Relaxed structures: CsNaPH

The amount of Ge in CsNaPH was varied, by putting it in place of one P atom in cells of 36, 24 and 16 atoms. In each cell the atoms and the lattice relaxed.

Ge substituting for P in CsNaPH (P3m1), 11.1% Ge, spin-polarized, relaxed in r2SCAN (doubtful):
{"group": "R3m", "cell": {"a": 15.378, "c": 14.795}, "sites": [["Cs", "9b", 0.1081, 0.5541, 0.5583], ["Cs", "9b", 0.1102, 0.2204, 0.5558], ["Cs", "9b", 0.1108, 0.2216, 0.2196], ["Ge", "3a", 0, 0, 0.7278], ["H", "3a", 0, 0, 0.2882], ["H", "3a", 0, 0, 0.6187], ["H", "3a", 0, 0, 0.9609], ["H", "18c", 0.0013, 0.3336, 0.294], ["Na", "9b", 0.2165, 0.433, 0.3937], ["Na", "9b", 0.2202, 0.1101, 0.3904], ["Na", "9b", 0.222, 0.111, 0.0568], ["P", "3a", 0, 0, 0.0582], ["P", "3a", 0, 0, 0.3856], ["P", "18c", 0.0004, 0.3352, 0.7247]]}

Ge substituting for P in CsNaPH (P3m1), 11.1% Ge, spin-polarized, relaxed in PBEsol:
{"group": "R3m", "cell": {"a": 15.286, "c": 14.254}, "sites": [["Cs", "9b", 0.1082, 0.5541, 0.5598], ["Cs", "9b", 0.1099, 0.2199, 0.5576], ["Cs", "9b", 0.1108, 0.2216, 0.2211], ["Ge", "3a", 0, 0, 0.7299], ["H", "3a", 0, 0, 0.284], ["H", "3a", 0, 0, 0.6153], ["H", "3a", 0, 0, 0.9565], ["H", "18c", 0.001, 0.3335, 0.2904], ["Na", "9b", 0.2167, 0.4334, 0.3952], ["Na", "9b", 0.2201, 0.1101, 0.3914], ["Na", "9b", 0.222, 0.111, 0.0576], ["P", "3a", 0, 0, 0.0586], ["P", "3a", 0, 0, 0.3861], ["P", "18c", 0.0005, 0.3353, 0.7257]]}

Ge substituting for P in CsNaPH (P3m1), 11.1% Ge, spin-polarized, relaxed in HSE06:
{"group": "R3m", "cell": {"a": 15.39, "c": 14.874}, "sites": [["Cs", "9b", 0.108, 0.554, 0.558], ["Cs", "9b", 0.1099, 0.2198, 0.5558], ["Cs", "9b", 0.1106, 0.2212, 0.2183], ["Ge", "3a", 0, 0, 0.7287], ["H", "3a", 0, 0, 0.2887], ["H", "3a", 0, 0, 0.6196], ["H", "3a", 0, 0, 0.9613], ["H", "18c", 0.0013, 0.3334, 0.2945], ["Na", "9b", 0.2156, 0.4312, 0.3939], ["Na", "9b", 0.22, 0.11, 0.3901], ["Na", "9b", 0.2221, 0.1111, 0.0565], ["P", "3a", 0, 0, 0.0582], ["P", "3a", 0, 0, 0.3856], ["P", "18c", 0.0006, 0.3356, 0.7247]]}

Ge substituting for P in CsNaPH (P3m1), 16.7% Ge, spin-polarized, relaxed in r2SCAN (doubtful):
{"group": "P31m", "cell": {"a": 8.894, "c": 9.928}, "sites": [["Cs", "3c", 0, 0.3322, 0.5052], ["Cs", "3c", 0, 0.336, 0.9945], ["Ge", "1a", 0, 0, 0.2444], ["H", "1a", 0, 0, 0.4071], ["H", "1a", 0, 0, 0.8984], ["H", "2b", "1/3", "2/3", 0.3905], ["H", "2b", "1/3", "2/3", 0.8909], ["Na", "3c", 0, 0.652, 0.2456], ["Na", "3c", 0, 0.6678, 0.7468], ["P", "1a", 0, 0, 0.7532], ["P", "2b", "1/3", "2/3", 0.2453], ["P", "2b", "1/3", "2/3", 0.7458]]}

Ge substituting for P in CsNaPH (P3m1), 16.7% Ge, spin-polarized, relaxed in PBEsol:
{"group": "P31m", "cell": {"a": 8.839, "c": 9.572}, "sites": [["Cs", "3c", 0, 0.3318, 0.503], ["Cs", "3c", 0, 0.3358, 0.9919], ["Ge", "1a", 0, 0, 0.2421], ["H", "1a", 0, 0, 0.4128], ["H", "1a", 0, 0, 0.9051], ["H", "2b", "1/3", "2/3", 0.3959], ["H", "2b", "1/3", "2/3", 0.8959], ["Na", "3c", 0, 0.6527, 0.244], ["Na", "3c", 0, 0.6678, 0.7452], ["P", "1a", 0, 0, 0.7529], ["P", "2b", "1/3", "2/3", 0.244], ["P", "2b", "1/3", "2/3", 0.744]]}

Ge substituting for P in CsNaPH (P3m1), 25% Ge, spin-polarized, relaxed in r2SCAN (doubtful):
16
Lattice="-5.071 0.0105 -5.0003 5.071 0.0105 -5.0003 0 -9.0711 5.0192" pbc="T T T"
P -0.041 -3.036 -7.546
H 0.016 -2.965 -6.108
Cs 0.034 -0.011 -4.998
Cs 5.037 -0.011 -4.998
Cs 2.536 -4.446 -4.946
Na -2.536 -1.689 -2.566
Ge 2.536 -7.681 -2.546
Na -0.116 -5.95 -2.531
P 0.041 -3.047 -2.545
Na 2.536 -1.479 -2.503
P -2.536 -7.567 -2.44
H -0.016 -2.975 -1.108
H -2.536 -7.499 -1
H 2.536 -7.531 -0.936
Cs 2.536 -4.505 -0.064
Na 0.116 -5.96 2.469

Ge substituting for P in CsNaPH (P3m1), 25% Ge, spin-polarized, relaxed in PBEsol:
16
Lattice="-5.0888 0.0071 -4.8182 5.0888 0.0071 -4.8182 0 -8.919 4.8307" pbc="T T T"
P -0.028 -2.975 -7.286
H 0.006 -2.955 -5.832
Cs 2.544 -4.395 -4.791
Cs 0.052 0.004 -4.842
Cs 5.037 0.004 -4.842
Ge 2.544 -7.458 -2.495
Na -0.137 -5.878 -2.455
P 0.028 -2.982 -2.468
Na -2.544 -1.633 -2.51
P -2.544 -7.449 -2.361
Na 2.544 -1.457 -2.414
H -0.006 -2.962 -1.014
H -2.544 -7.408 -0.904
H 2.544 -7.399 -0.862
Cs 2.544 -4.46 -0.081
Na 0.137 -5.885 2.363

Ge substituting for P in CsNaPH (P3m1), 25% Ge, spin-polarized, relaxed in HSE06:
16
Lattice="-5.0783 0.0107 -5.0275 5.0783 0.0107 -5.0275 0 -9.0889 5.047" pbc="T T T"
P -0.044 -3.042 -7.594
H 0.024 -2.97 -6.156
Cs 0.036 -0.007 -5.015
Cs 5.042 -0.007 -5.015
Cs 2.539 -4.456 -4.93
Ge 2.539 -7.695 -2.557
P 0.044 -3.053 -2.566
Na -2.539 -1.702 -2.585
Na -0.151 -5.948 -2.544
Na 2.539 -1.478 -2.514
P -2.539 -7.589 -2.444
H -0.024 -2.98 -1.128
H -2.539 -7.523 -1.003
H 2.539 -7.559 -0.938
Cs 2.539 -4.51 -0.1
Na 0.151 -5.959 2.483
